Relaxed point defects in ZnZrN2 (Pna21)

Each is one defect in a periodic cell, named by the atoms that it adds and removes. Nearby atoms may have rearranged, and its site needn't be the most stable one. Unless it was free, the lattice is the bulk crystal's, which may come from another functional.

N in place of one Zr atom (N33Zn16Zr15, charge -1), loosely relaxed in r2SCAN:
64
Lattice="0 0 10.494 -6.0404 -6.8402 5.247 6.0404 -6.8402 5.247" pbc="T T T"
N 0.493 -2.593 2.051
Zn -0.505 -0.826 2.589
N 2.458 -6.008 4.65
N -0.435 -0.858 4.637
N -0.509 -4.243 4.724
Zn 0.495 -5.953 5.214
Zn 3.488 -4.303 5.204
Zn -2.674 -4.236 5.215
Zr 0.559 -2.528 5.225
Zn -0.427 -7.753 7.308
N 3.538 -7.64 7.271
N 0.447 -5.978 7.296
N -2.599 -4.282 7.275
N 3.414 -4.242 7.261
N 0.481 -2.553 7.317
N -2.481 -7.672 7.376
Zn -3.526 -9.423 7.822
Zr 2.461 -5.959 7.83
Zr -0.603 -4.28 7.783
Zn -0.521 -0.815 7.846
Zn 2.417 -9.394 7.852
Zr -3.593 -5.97 7.893
N 2.704 -9.365 9.812
N -3.476 -9.374 9.893
N 2.518 -5.967 9.931
N -0.522 -4.291 9.884
N -0.46 -0.875 9.895
N -0.603 -11.167 10.045
N -0.094 -7.947 10.039
N -3.504 -6.09 10.005
Zn 0.492 -12.798 10.433
Zr -2.412 -7.77 10.433
Zr 3.586 -7.721 10.434
Zr 0.542 -2.56 10.444
N 0.451 -8.873 10.455
Zn -2.517 -4.293 10.504
Zn 3.619 -4.26 10.453
Zn 0.68 -5.712 10.555
N 0.524 -12.865 12.494
N -2.497 -7.728 12.479
N 0.423 -5.969 12.519
N -2.576 -4.286 12.526
N 3.514 -4.264 12.535
N 3.513 -7.683 12.565
Zr -0.534 -11.066 12.75
Zr -3.606 -5.992 12.996
Zn -3.533 -9.417 13.116
N 0.49 -9.354 13.087
Zn 2.492 -9.389 13.062
Zr 2.462 -5.966 13.065
Zr -0.613 -4.268 13.136
Zn -0.509 -7.651 13.185
N -0.539 -11.203 14.951
N -3.54 -5.999 15.089
N 2.629 -9.452 15.179
N -3.5 -9.413 15.165
N -0.543 -7.644 15.286
Zr 0.543 -9.482 15.389
Zn 0.404 -12.795 15.722
Zr -2.528 -7.682 15.728
Zr 3.573 -7.714 15.681
N 0.503 -9.45 17.62
N 0.425 -12.779 17.775
Zr -0.54 -11.063 18.476

N in place of one Zr atom (N33Zn16Zr15, charge -3, atomic moments summing to 1.3 μB), loosely relaxed in r2SCAN:
64
Lattice="0 0 10.494 -6.0404 -6.8402 5.247 6.0404 -6.8402 5.247" pbc="T T T"
N 0.429 -2.588 2.108
Zn -0.562 -0.798 2.664
N -0.541 -0.805 4.702
N -0.396 -4.29 4.871
Zn 0.537 -6.036 5.247
Zn 3.451 -4.324 5.192
Zr 0.543 -2.47 5.229
Zn -2.59 -4.393 5.264
N 3.416 -4.228 7.25
N 3.496 -7.623 7.286
N 0.459 -6.008 7.317
N -2.596 -4.321 7.291
N 0.494 -2.51 7.311
N -2.508 -7.689 7.386
Zn -0.424 -7.777 7.653
Zr -0.572 -4.272 7.721
Zn 2.384 -9.485 7.799
Zn -0.583 -0.813 7.826
Zn -3.557 -9.442 7.855
Zr -3.613 -6.003 7.936
Zr 2.458 -5.922 7.876
N 3.2 -9.622 9.55
N -0.523 -4.24 9.818
N -3.494 -9.405 9.899
N 2.499 -5.883 9.943
N -0.488 -0.897 9.893
N -0.253 -7.723 9.972
N -3.509 -6.117 10.014
N -0.59 -11.179 10.141
N 0.933 -8.137 10.23
Zn 0.495 -12.851 10.438
Zr 3.394 -7.856 10.361
Zr -2.337 -7.808 10.424
Zn -2.503 -4.331 10.449
Zn 0.562 -5.756 10.547
Zn 3.633 -4.27 10.456
Zr 0.52 -2.571 10.485
N -2.584 -4.398 12.44
N 0.507 -12.876 12.509
N -2.494 -7.754 12.484
N 3.466 -7.728 12.5
Zr -0.514 -11.022 12.619
N 0.394 -5.851 12.577
N 3.531 -4.256 12.565
N 0.503 -9.344 13.046
Zr -3.627 -6.045 12.969
Zr 2.445 -5.97 13.002
Zn -3.53 -9.41 13.135
Zn 2.493 -9.415 13.072
Zn -0.493 -7.63 13.108
Zr -0.704 -4.21 13.285
N -0.55 -11.189 14.913
N -3.539 -6.066 15.079
N 2.477 -6.048 15.087
N 2.617 -9.466 15.18
N -3.52 -9.416 15.192
N -0.544 -7.653 15.22
Zr 0.512 -9.489 15.352
Zn 0.327 -12.774 15.742
Zr 3.555 -7.727 15.706
Zr -2.495 -7.714 15.756
N 0.479 -9.457 17.619
N 0.377 -12.761 17.808
Zr -0.533 -11.031 18.56

N in place of one Zr atom (N33Zn16Zr15, charge -5), loosely relaxed in r2SCAN:
64
Lattice="0 0 10.494 -6.0404 -6.8402 5.247 6.0404 -6.8402 5.247" pbc="T T T"
N 0.477 -2.6 2.151
Zn -0.501 -0.815 2.646
N -3.53 -5.954 4.645
N -0.489 -4.346 4.661
N -0.428 -0.821 4.671
Zr 0.525 -2.575 5.128
Zn 0.483 -6.065 5.19
Zn -2.569 -4.258 5.238
Zn 3.459 -4.315 5.204
N -2.537 -7.719 7.152
N 0.503 -5.952 7.234
N 0.465 -2.557 7.226
N 3.564 -7.623 7.28
N -2.492 -4.331 7.285
N 3.434 -4.228 7.26
Zn -3.472 -9.382 7.842
Zn -0.44 -7.759 7.78
Zr 2.479 -5.938 7.84
Zr -0.526 -4.28 7.834
Zn -0.482 -0.819 7.832
Zn 2.408 -9.397 7.904
Zr -3.513 -6.041 7.906
N -0.596 -7.262 9.707
N 2.851 -9.402 9.813
N -3.534 -9.456 9.876
N 2.53 -5.946 9.92
N -0.491 -4.168 9.921
N -0.426 -0.92 9.883
N -3.555 -6.016 9.981
N -0.61 -11.327 10.157
Zr 3.573 -7.728 10.432
Zn 0.562 -5.865 10.404
Zn 0.543 -12.896 10.466
Zn -2.512 -4.328 10.474
Zn 3.642 -4.281 10.471
Zr -2.414 -7.833 10.647
Zr 0.591 -2.553 10.55
N -0.495 -8.372 10.675
N 0.572 -12.903 12.533
N 0.519 -5.967 12.465
N -2.547 -4.273 12.506
Zr -0.462 -11.078 12.619
Zn -0.204 -7.855 12.621
N 3.551 -7.693 12.568
N 3.549 -4.247 12.565
N -2.695 -7.662 12.754
Zr 2.5 -5.964 13.047
N 0.685 -9.531 13.117
Zn -3.59 -9.442 13.128
Zn 2.645 -9.439 13.105
Zr -3.665 -5.916 13.066
Zr -0.589 -4.344 13.096
N -0.57 -11.2 14.93
N -0.476 -7.716 15.142
N 2.469 -6.046 15.116
N -3.501 -9.475 15.165
N 2.675 -9.424 15.221
Zr 0.542 -9.501 15.366
Zr -2.454 -7.707 15.534
Zn 0.45 -12.751 15.704
Zr 3.611 -7.706 15.697
N 0.51 -9.448 17.665
N 0.353 -12.722 17.81
Zr -0.538 -11.005 18.607

N in place of one Zr atom (N33Zn16Zr15, charge +2, atomic moments summing to 0.7 μB), loosely relaxed in r2SCAN:
64
Lattice="0 0 10.494 -6.0404 -6.8402 5.247 6.0404 -6.8402 5.247" pbc="T T T"
N 0.505 -2.57 2.058
Zn -0.523 -0.839 2.61
N 2.49 -6.009 4.652
N -0.548 -4.218 4.725
N -0.507 -0.833 4.67
Zn 0.491 -6.024 5.236
Zn 3.37 -4.281 5.231
Zr 0.558 -2.508 5.24
Zn -2.468 -4.525 5.301
N 3.468 -7.718 7.335
N 0.452 -6.007 7.304
N -2.612 -4.304 7.276
N 3.477 -4.286 7.27
N 0.498 -2.567 7.331
N -2.432 -7.662 7.366
Zn -3.499 -9.395 7.826
Zn 2.347 -9.37 7.84
Zr -0.586 -4.289 7.815
Zn -0.512 -0.817 7.832
Zn -0.385 -7.757 7.873
Zr -3.587 -6.013 7.946
Zr 2.456 -5.96 7.862
N -3.479 -9.385 9.899
N -0.523 -4.286 9.916
N -0.485 -0.865 9.892
N -3.465 -6.074 10.048
N 2.578 -5.96 9.972
N 1.909 -9.1 10.071
N -0.144 -7.995 10.075
N -0.639 -11.329 10.166
Zr 3.539 -7.719 10.445
Zn 3.673 -4.232 10.402
Zn 0.607 -12.939 10.484
Zr -2.328 -7.804 10.463
Zn 0.597 -5.868 10.503
Zn -2.549 -4.255 10.486
Zr 0.568 -2.561 10.45
N 0.783 -8.776 10.67
N 0.573 -9.154 11.968
N 0.488 -12.856 12.53
N -2.509 -7.727 12.498
N 3.514 -7.662 12.504
N 0.444 -5.925 12.512
N 3.55 -4.252 12.512
N -2.627 -4.197 12.576
Zr -0.515 -11.054 12.667
Zn 2.524 -9.395 12.985
Zn -0.51 -7.628 13.041
Zr -3.61 -5.983 12.954
Zr 2.464 -5.935 13.039
Zn -3.512 -9.419 13.125
Zr -0.611 -4.238 13.1
N -0.441 -11.063 14.815
N 2.53 -9.412 15.04
N -0.434 -7.727 15.061
N -3.505 -6.048 15.073
N -3.463 -9.4 15.175
Zr 0.547 -9.455 15.649
Zn 0.418 -12.751 15.661
Zr -2.418 -7.722 15.718
Zr 3.556 -7.725 15.698
N 0.439 -9.463 17.732
N 0.402 -12.752 17.752
Zr -0.57 -11.099 18.497

N in place of one Zr atom (N33Zn16Zr15, charge -2, atomic moments summing to 0.7 μB), loosely relaxed in r2SCAN:
64
Lattice="0 0 10.494 -6.0404 -6.8402 5.247 6.0404 -6.8402 5.247" pbc="T T T"
N 0.468 -2.582 2.076
Zn -0.532 -0.801 2.628
N -0.477 -0.835 4.674
N -0.475 -4.268 4.771
Zn 0.508 -5.984 5.221
Zn -2.633 -4.309 5.226
Zn 3.461 -4.334 5.198
Zr 0.548 -2.51 5.22
N 3.521 -7.633 7.264
N 0.45 -5.987 7.304
N -2.597 -4.309 7.28
N 3.414 -4.245 7.253
N 0.489 -2.542 7.307
Zn -0.421 -7.768 7.412
N -2.488 -7.684 7.38
Zn -3.536 -9.439 7.82
Zn 2.405 -9.431 7.821
Zr 2.463 -5.947 7.849
Zr -0.592 -4.273 7.768
Zn -0.538 -0.816 7.841
Zr -3.597 -5.994 7.922
N 2.888 -9.471 9.708
N -3.494 -9.41 9.881
N 2.503 -5.949 9.934
N -0.524 -4.252 9.861
N -0.469 -0.889 9.895
N -0.203 -7.716 10.005
N -3.51 -6.111 10.017
N -0.597 -11.166 10.133
Zn 0.498 -12.834 10.429
Zr -2.398 -7.807 10.407
Zr 3.51 -7.779 10.427
Zn 3.642 -4.288 10.435
N 0.659 -8.371 10.538
Zn 0.601 -5.755 10.517
Zn -2.51 -4.318 10.479
Zr 0.543 -2.562 10.466
N 0.529 -12.875 12.496
N -2.489 -7.751 12.463
N 0.419 -5.914 12.542
N -2.575 -4.34 12.491
N 3.541 -4.262 12.543
Zr -0.518 -11.043 12.624
N 3.497 -7.71 12.568
Zr -3.608 -6.026 12.982
Zr 2.463 -5.964 13.028
Zn -3.525 -9.424 13.12
N 0.492 -9.355 13.073
Zn 2.488 -9.411 13.066
Zn -0.498 -7.642 13.152
Zr -0.634 -4.25 13.181
N -0.534 -11.204 14.917
N -3.536 -6.039 15.081
N 2.456 -6.037 15.109
N 2.619 -9.473 15.18
N -3.499 -9.428 15.172
N -0.548 -7.649 15.257
Zr 0.518 -9.502 15.364
Zn 0.372 -12.778 15.739
Zr -2.515 -7.704 15.735
Zr 3.56 -7.73 15.682
N 0.492 -9.462 17.627
N 0.407 -12.762 17.808
Zr -0.533 -11.038 18.556

N in place of one Zr atom (N33Zn16Zr15, charge -4, atomic moments summing to 0.7 μB), loosely relaxed in r2SCAN:
64
Lattice="0 0 10.494 -6.0404 -6.8402 5.247 6.0404 -6.8402 5.247" pbc="T T T"
N 0.488 -2.595 2.102
Zn -0.493 -0.821 2.629
N -3.523 -5.986 4.635
N -0.487 -4.329 4.674
N -0.423 -0.844 4.659
Zn 0.495 -6.04 5.195
Zn -2.585 -4.269 5.235
Zn 3.475 -4.327 5.203
Zr 0.533 -2.579 5.155
N -2.513 -7.71 7.231
N 0.487 -5.96 7.248
N 3.562 -7.633 7.276
N -2.522 -4.321 7.286
N 3.434 -4.238 7.262
N 0.487 -2.558 7.254
Zn -0.428 -7.753 7.709
Zn -3.49 -9.413 7.821
Zr 2.478 -5.951 7.834
Zr -0.545 -4.279 7.818
Zn -0.495 -0.823 7.834
Zn 2.41 -9.406 7.9
Zr -3.53 -6.024 7.914
N -0.559 -7.318 9.73
N 2.843 -9.415 9.808
N -3.527 -9.471 9.856
N 2.53 -5.954 9.913
N -0.493 -4.205 9.906
N -0.429 -0.899 9.885
N -3.536 -6.034 9.998
N -0.597 -11.254 10.12
Zr 3.571 -7.742 10.419
Zn 0.593 -5.853 10.421
Zn 0.531 -12.85 10.455
Zn -2.512 -4.322 10.476
Zn 3.642 -4.29 10.462
Zr 0.584 -2.556 10.504
Zr -2.442 -7.842 10.557
N -0.408 -8.294 10.697
N 0.566 -12.889 12.522
N 0.487 -5.963 12.48
N -2.551 -4.287 12.507
N 3.547 -4.272 12.55
N 3.543 -7.7 12.558
Zr -0.477 -11.069 12.677
N -2.583 -7.683 12.67
Zn -0.377 -7.788 12.819
Zr 2.486 -5.979 13.043
Zr -3.627 -5.947 13.049
N 0.616 -9.468 13.123
Zn -3.55 -9.431 13.128
Zn 2.584 -9.425 13.077
Zr -0.589 -4.316 13.103
N -0.55 -11.212 14.944
N 2.474 -6.048 15.12
N -3.485 -9.457 15.168
N 2.664 -9.436 15.202
N -0.487 -7.694 15.176
Zr 0.544 -9.494 15.376
Zr -2.452 -7.708 15.62
Zn 0.447 -12.779 15.717
Zr 3.603 -7.718 15.692
N 0.508 -9.445 17.66
N 0.395 -12.752 17.806
Zr -0.524 -11.027 18.564

Zn in place of one N atom (N31Zn17Zr16, charge +1), loosely relaxed in r2SCAN:
64
Lattice="0 0 10.494 -6.0404 -6.8402 5.247 6.0404 -6.8402 5.247" pbc="T T T"
N 0.472 -2.576 2.064
Zn -0.47 -0.831 2.624
N -3.566 -6.01 4.737
N 2.519 -6.001 4.7
N -0.516 -4.276 4.663
N -0.475 -0.874 4.653
Zn -2.539 -4.281 5.236
Zn 3.575 -4.262 5.176
Zr 0.559 -2.569 5.206
Zn 0.532 -5.938 5.251
N -2.598 -7.705 7.334
N 0.502 -5.99 7.274
N -2.546 -4.289 7.3
N 3.543 -4.236 7.27
N 0.496 -2.621 7.308
N 0.5 -9.441 7.362
N 3.563 -7.64 7.374
Zn 2.644 -9.418 7.724
Zn -0.573 -7.619 7.736
Zr -3.635 -5.963 7.817
Zr 2.49 -5.937 7.842
Zn -3.559 -9.45 7.872
Zr -0.543 -4.329 7.861
Zn -0.501 -0.912 7.852
N -0.574 -11.204 9.603
Zr 0.501 -9.458 9.714
N 2.573 -9.463 9.816
N -0.516 -7.662 9.784
N -3.487 -9.421 9.908
N -3.531 -6.012 9.894
N 2.5 -6.034 9.919
N -0.419 -0.847 9.892
N -0.481 -4.302 9.954
Zr 3.557 -7.761 10.42
Zn 3.454 -4.3 10.422
Zn 0.441 -12.756 10.452
Zr -2.455 -7.72 10.451
Zn 0.492 -6.053 10.454
Zn -2.469 -4.38 10.529
Zr 0.559 -2.569 10.466
Zn 0.873 -8.857 12.317
N 0.379 -12.723 12.536
N 3.464 -7.772 12.546
N 0.414 -6.1 12.523
N 3.329 -4.337 12.468
N -2.573 -7.676 12.574
N -2.55 -4.354 12.56
Zr -0.533 -10.99 13.07
Zn -3.542 -9.423 13.096
Zr -3.665 -5.991 13.132
Zr 2.413 -6.046 13.109
Zr -0.563 -4.309 13.072
Zn 2.851 -9.502 13.448
Zn -0.789 -7.424 13.36
N -3.501 -9.43 15.135
N -0.508 -11.053 15.286
N -0.503 -7.642 15.284
N 2.717 -9.411 15.405
Zn 0.504 -12.855 15.651
Zr 0.629 -9.348 15.657
Zr -2.523 -7.732 15.766
Zr 3.669 -7.641 15.789
N 0.434 -12.942 17.686
Zr -0.666 -11.249 17.981

Zn in place of one N atom (N31Zn17Zr16, charge +3), loosely relaxed in r2SCAN:
64
Lattice="0 0 10.494 -6.0404 -6.8402 5.247 6.0404 -6.8402 5.247" pbc="T T T"
N 0.466 -2.6 2.08
Zn -0.476 -0.834 2.604
N -0.509 -4.332 4.601
N -0.456 -0.861 4.641
N -3.575 -6.029 4.724
N 2.532 -5.99 4.76
Zn 0.505 -5.987 5.242
Zn -2.511 -4.315 5.213
Zn 3.548 -4.243 5.217
Zr 0.536 -2.599 5.163
N -2.575 -7.71 7.342
N 3.557 -7.682 7.308
N 0.497 -6.043 7.273
N -2.518 -4.347 7.264
N 3.569 -4.212 7.277
N 0.479 -2.649 7.277
N 0.473 -9.513 7.511
Zn 2.775 -9.433 7.817
Zn -0.613 -7.602 7.822
Zr -3.646 -5.982 7.819
Zr 2.511 -5.946 7.774
Zn -3.563 -9.433 7.872
Zr -0.529 -4.36 7.861
Zn -0.448 -0.946 7.861
Zr 0.578 -9.441 9.694
N -0.547 -11.169 9.785
N -3.5 -9.42 9.908
N 2.633 -9.423 9.871
N -0.458 -7.692 9.895
N -3.546 -6.018 9.89
N 2.527 -5.997 9.852
N -0.474 -0.872 9.88
N -0.497 -4.302 9.969
Zr -2.475 -7.72 10.446
Zr 3.597 -7.685 10.418
Zn 0.537 -6.007 10.415
Zn 3.483 -4.272 10.411
Zn 0.439 -12.816 10.477
Zn -2.517 -4.36 10.49
Zr 0.551 -2.571 10.48
Zn 1.049 -8.33 12.246
N 0.362 -12.711 12.536
N 0.455 -6.197 12.519
N -2.557 -4.35 12.526
N 3.368 -4.298 12.452
N -2.632 -7.675 12.552
N 3.325 -7.721 12.553
Zr -0.558 -4.362 13.019
Zr -0.532 -10.967 13.055
Zn -3.572 -9.423 13.106
Zr -3.69 -5.985 13.123
Zr 2.42 -5.947 13.176
Zn 2.895 -9.545 13.289
Zn -0.882 -7.465 13.343
N -3.509 -9.417 15.144
N -0.472 -11.015 15.16
N 2.54 -9.448 15.217
N -0.467 -7.74 15.23
Zn 0.497 -12.836 15.655
Zr 3.601 -7.71 15.729
Zr -2.51 -7.74 15.76
Zr 0.592 -9.382 15.877
N 0.391 -12.939 17.692
Zr -0.693 -11.293 18.201

Zn in place of one N atom (N31Zn17Zr16, charge +5), loosely relaxed in r2SCAN:
64
Lattice="0 0 10.494 -6.0404 -6.8402 5.247 6.0404 -6.8402 5.247" pbc="T T T"
N 0.536 -2.564 1.99
Zn -0.635 -1.144 2.675
N -0.474 -0.809 4.623
N -0.516 -4.317 4.669
Zn 3.113 -4.256 5.135
Zn 0.488 -6.06 5.199
Zn -2.504 -4.335 5.239
Zr 0.514 -2.566 5.157
N 3.976 -7.144 6.97
N 0.522 -6.085 7.237
N 3.47 -4.202 7.232
N 0.419 -2.667 7.227
N -2.661 -4.362 7.308
N -2.544 -7.54 7.438
N 0.526 -9.486 7.492
Zn -3.528 -9.349 7.828
Zr -0.605 -4.409 7.763
Zn -0.487 -0.945 7.756
Zn -0.433 -7.721 7.932
Zr -3.722 -5.933 7.928
Zr 2.501 -5.95 7.869
Zn 2.41 -9.74 8.061
N -3.539 -9.37 9.848
N -0.452 -4.333 9.836
N -0.318 -1.025 9.788
N -0.383 -7.818 9.946
N -0.456 -11.365 10.048
N 2.593 -9.433 9.98
N 2.56 -6.061 9.966
N -3.531 -5.991 9.967
Zr -2.399 -7.745 10.347
Zn 0.514 -6.05 10.401
Zn -2.429 -4.279 10.436
Zr 0.691 -2.684 10.373
Zr 0.581 -9.521 10.566
Zr 3.597 -7.739 10.589
Zn 3.529 -4.385 10.593
Zn -1.145 -12.266 11.654
N 0.458 -5.902 12.425
N -2.409 -7.831 12.478
N -2.543 -4.28 12.48
N 0.471 -9.411 12.627
N 3.478 -4.215 12.572
N 3.523 -7.698 12.7
Zn -3.767 -9.287 12.949
Zr -3.481 -6.056 12.908
Zn -0.382 -7.496 13.031
Zr 2.421 -5.934 13.022
Zr -0.565 -4.267 13.062
Zn 2.46 -9.453 13.161
Zr -1.248 -9.937 13.668
N -3.264 -9.441 15.008
N -3.421 -6.035 15.041
N -0.491 -7.907 15.084
Zn -5.361 -6.204 15.107
N 2.452 -6.019 15.083
N 2.636 -9.443 15.208
N -0.476 -11.022 15.27
Zr 3.678 -7.715 15.41
Zn 0.441 -12.778 15.737
Zr -2.414 -7.684 15.804
Zr 0.713 -9.418 15.915
N 0.493 -12.864 17.836
Zr -0.591 -11.187 18.399

Zn in place of one N atom (N31Zn17Zr16, charge -1), loosely relaxed in r2SCAN:
64
Lattice="0 0 10.494 -6.0404 -6.8402 5.247 6.0404 -6.8402 5.247" pbc="T T T"
N 0.507 -2.569 2.105
Zn -0.463 -0.812 2.613
N -0.472 -4.241 4.65
N 2.531 -5.971 4.664
N -0.456 -0.842 4.652
N -3.563 -5.925 4.766
Zn -2.49 -4.222 5.236
Zn 3.59 -4.241 5.192
Zr 0.591 -2.534 5.183
Zn 0.553 -5.905 5.252
N 0.521 -9.405 7.298
N -2.602 -7.651 7.334
N 3.592 -7.634 7.291
N 0.543 -5.973 7.281
N -2.385 -4.304 7.274
N 3.493 -4.25 7.273
N 0.526 -2.568 7.272
Zn 2.626 -9.375 7.697
Zn -0.547 -7.623 7.709
Zr 2.515 -5.966 7.849
Zr -3.605 -5.879 7.824
Zn -3.517 -9.407 7.882
Zr -0.454 -4.293 7.887
Zn -0.438 -0.859 7.863
N -0.558 -11.179 9.613
N -0.479 -7.648 9.748
Zr 0.539 -9.452 9.825
N 2.626 -9.417 9.757
N -3.438 -9.37 9.923
N -3.487 -5.985 9.907
N 2.529 -6.043 9.945
N -0.365 -0.834 9.908
N -0.437 -4.276 9.993
Zn 3.46 -4.282 10.429
Zn 0.46 -12.729 10.489
Zr 3.594 -7.757 10.476
Zr -2.404 -7.685 10.504
Zn 0.51 -6.06 10.481
Zn -2.461 -4.304 10.499
Zr 0.593 -2.548 10.513
Zn 0.68 -8.972 12.418
N 0.423 -12.762 12.543
N 0.408 -6.108 12.545
N -2.513 -4.284 12.528
N 3.338 -4.304 12.475
N 3.587 -7.714 12.587
N -2.699 -7.591 12.604
Zr -0.573 -11.021 13.111
Zn -3.532 -9.393 13.096
Zr 2.42 -6.045 13.078
Zr -0.541 -4.321 13.067
Zr -3.656 -5.885 13.156
Zn 2.733 -9.53 13.269
Zn -0.846 -7.588 13.354
N -3.484 -9.405 15.145
N -0.513 -11.049 15.298
N 2.707 -9.371 15.321
N -0.532 -7.549 15.358
Zr 0.606 -9.297 15.571
Zn 0.539 -12.826 15.659
Zr 3.683 -7.635 15.705
Zr -2.533 -7.663 15.764
N 0.457 -12.867 17.694
Zr -0.643 -11.171 17.988

Zn in place of one N atom (N31Zn17Zr16, charge -3), loosely relaxed in r2SCAN:
64
Lattice="0 0 10.494 -6.0404 -6.8402 5.247 6.0404 -6.8402 5.247" pbc="T T T"
N 0.51 -2.576 2.079
Zn -0.534 -0.905 2.624
N 2.492 -5.985 4.62
N -0.47 -4.228 4.718
N -0.489 -0.89 4.674
N -3.55 -5.933 4.755
Zn 3.592 -4.265 5.203
Zn -2.513 -4.221 5.24
Zr 0.609 -2.536 5.23
Zn 0.538 -5.943 5.252
N 3.542 -7.685 7.25
N 3.325 -4.338 7.247
N -2.6 -7.633 7.302
N 0.471 -6.009 7.279
N -2.401 -4.263 7.261
N 0.557 -2.555 7.301
Zn 2.472 -9.388 7.698
Zn -0.541 -7.714 7.723
Zr -3.622 -5.856 7.806
Zr -0.473 -4.287 7.848
Zn -3.518 -9.387 7.868
Zr 2.429 -6.057 7.878
Zn -0.393 -0.831 7.879
N -0.569 -11.203 9.604
N 2.593 -9.436 9.75
N -0.493 -7.689 9.757
N -3.435 -9.372 9.913
N -3.493 -5.986 9.891
N -0.465 -4.275 9.938
N -0.364 -0.86 9.916
N 2.472 -6.091 9.996
Zr 0.515 -9.498 10.107
Zn 0.448 -12.737 10.498
Zr 3.557 -7.795 10.524
Zr -2.407 -7.688 10.495
Zn 0.445 -6.068 10.495
Zn -2.48 -4.284 10.48
Zn 3.417 -4.329 10.478
Zr 0.593 -2.572 10.488
N 0.442 -12.962 12.527
N 0.372 -5.901 12.521
N -2.561 -4.251 12.503
N 3.342 -4.296 12.512
Zn 0.515 -9.449 12.622
N -2.62 -7.599 12.597
N 3.686 -7.643 12.606
Zr 2.381 -6.038 13.044
Zn -3.462 -9.405 13.089
Zr -3.608 -5.897 13.147
Zr -0.6 -4.236 13.123
Zn 2.728 -9.393 13.166
Zn -0.64 -7.565 13.214
Zr -0.775 -11.451 13.265
N -3.474 -9.429 15.144
N 2.705 -9.371 15.248
N -0.529 -7.564 15.287
N -0.572 -11.18 15.375
Zr 0.58 -9.352 15.385
Zn 0.544 -12.889 15.705
Zr -2.506 -7.673 15.727
Zr 3.658 -7.647 15.661
N 0.495 -9.385 17.627
N 0.513 -12.849 17.723
Zr -0.602 -11.125 17.973

Zn in place of one N atom (N31Zn17Zr16, charge +2, atomic moments summing to 0.5 μB), loosely relaxed in r2SCAN:
64
Lattice="0 0 10.494 -6.0404 -6.8402 5.247 6.0404 -6.8402 5.247" pbc="T T T"
N 0.463 -2.594 2.072
Zn -0.469 -0.824 2.61
N -0.511 -4.309 4.617
N -0.467 -0.87 4.644
N -3.58 -6.019 4.73
N 2.53 -5.992 4.736
Zn -2.521 -4.305 5.217
Zn 3.571 -4.25 5.2
Zr 0.541 -2.591 5.181
Zn 0.525 -5.948 5.256
N 3.564 -7.657 7.335
N 0.509 -6.014 7.284
N -2.526 -4.325 7.275
N 3.579 -4.209 7.278
N 0.486 -2.64 7.291
N 0.492 -9.475 7.418
N -2.599 -7.708 7.356
Zn 2.727 -9.428 7.761
Zn -0.601 -7.603 7.776
Zr -3.645 -5.967 7.827
Zr 2.512 -5.93 7.804
Zn -3.571 -9.448 7.877
Zr -0.531 -4.347 7.867
Zn -0.484 -0.935 7.856
N -0.554 -11.182 9.686
Zr 0.557 -9.45 9.676
N 2.622 -9.453 9.818
N -0.49 -7.686 9.838
N -3.499 -9.426 9.911
N -3.545 -6.015 9.899
N 2.516 -6.018 9.88
N -0.446 -0.861 9.888
N -0.488 -4.31 9.969
Zr -2.47 -7.723 10.443
Zr 3.575 -7.732 10.41
Zn 0.52 -6.041 10.434
Zn 3.463 -4.289 10.42
Zn 0.435 -12.784 10.475
Zn -2.497 -4.37 10.505
Zr 0.553 -2.574 10.472
Zn 0.955 -8.531 12.27
N 0.37 -12.696 12.547
N 3.4 -7.753 12.547
N 0.441 -6.196 12.525
N -2.545 -4.361 12.535
N 3.341 -4.323 12.464
N -2.606 -7.677 12.558
Zr -0.553 -4.357 13.033
Zr -0.514 -10.94 13.08
Zn -3.558 -9.421 13.102
Zr -3.68 -5.992 13.128
Zr 2.424 -6.007 13.15
Zn 2.89 -9.529 13.353
Zn -0.859 -7.458 13.391
N -3.51 -9.426 15.142
N -0.497 -11.038 15.24
N 2.628 -9.43 15.292
N -0.511 -7.656 15.3
Zn 0.493 -12.848 15.657
Zr 0.599 -9.345 15.747
Zr -2.536 -7.732 15.779
Zr 3.635 -7.679 15.755
N 0.407 -12.946 17.694
Zr -0.68 -11.27 18.083

Zn in place of one N atom (N31Zn17Zr16, charge +4, atomic moments summing to 0.6 μB), loosely relaxed in r2SCAN:
64
Lattice="0 0 10.494 -6.0404 -6.8402 5.247 6.0404 -6.8402 5.247" pbc="T T T"
N 0.534 -2.552 2
Zn -0.632 -1.049 2.627
N -0.519 -4.31 4.637
N -0.429 -0.803 4.595
N 2.5 -6.087 4.718
Zn 3.4 -4.319 5.146
Zr 0.534 -2.581 5.137
Zn 0.483 -6.028 5.189
Zn -2.523 -4.319 5.214
N 0.475 -6.038 7.232
N 3.713 -4.383 7.231
N 0.412 -2.646 7.226
N 3.526 -7.732 7.266
N -2.658 -4.378 7.286
N -2.576 -7.583 7.407
N 0.533 -9.443 7.515
Zr 2.493 -6.009 7.784
Zr -0.623 -4.376 7.79
Zn -0.573 -0.936 7.775
Zn 2.571 -9.458 7.929
Zn -3.53 -9.394 7.853
Zn -0.473 -7.687 7.903
Zr -3.732 -5.946 7.909
N -0.389 -0.995 9.836
N -0.489 -11.276 9.94
N -3.497 -9.46 9.886
N 2.593 -9.438 9.948
N -0.415 -7.743 9.923
N 2.525 -6.029 9.876
N -0.464 -4.293 9.876
N -3.554 -6.008 9.963
Zr -2.424 -7.766 10.335
Zr 0.584 -9.464 10.427
Zn 0.53 -6.013 10.41
Zn -2.468 -4.293 10.433
Zr 0.668 -2.648 10.398
Zr 3.598 -7.719 10.461
Zn 3.458 -4.41 10.616
Zn -0.524 -11.906 11.871
N 0.416 -9.517 12.542
N -2.43 -7.821 12.476
N 0.497 -5.936 12.455
N -2.545 -4.279 12.479
N 3.491 -7.724 12.555
N 3.438 -4.279 12.593
Zr -3.501 -6.019 12.931
Zn -3.811 -9.178 12.986
Zn -0.392 -7.539 12.984
Zr -0.561 -4.275 13.032
Zn 2.439 -9.457 13.102
Zr 2.447 -6.013 13.12
Zr -1.274 -9.961 13.716
N -3.283 -9.44 14.983
N 2.607 -9.458 15.135
N -0.498 -7.886 15.058
Zn -5.413 -6.176 15.121
N -3.453 -6.039 15.051
N -0.507 -10.963 15.414
Zn 0.438 -12.772 15.737
Zr 3.645 -7.787 15.651
Zr -2.427 -7.67 15.786
Zr 0.722 -9.36 15.944
N 0.483 -12.894 17.842
Zr -0.583 -11.177 18.302
